Relaxed crystal structures

EuCoO3 (Imma), relaxed in r2SCAN:
{"group": "Imma", "cell": {"a": 5.239, "b": 7.439, "c": 5.397}, "sites": [["Eu", "4e", 0, 0.25, 0.4911], ["Co", "4a", 0, 0, 0], ["O", "4e", 0, 0.25, 0.917], ["O", "8g", 0.25, 0.0466, 0.25]]}

GdNiO3 (R-3c), relaxed in r2SCAN:
{"group": "R-3c", "cell": {"a": 5.401, "c": 12.582}, "sites": [["Gd", "6a", 0, 0, 0.25], ["Ni", "6b", 0, 0, 0], ["O", "18e", 0.4208, 0, 0.25]]}
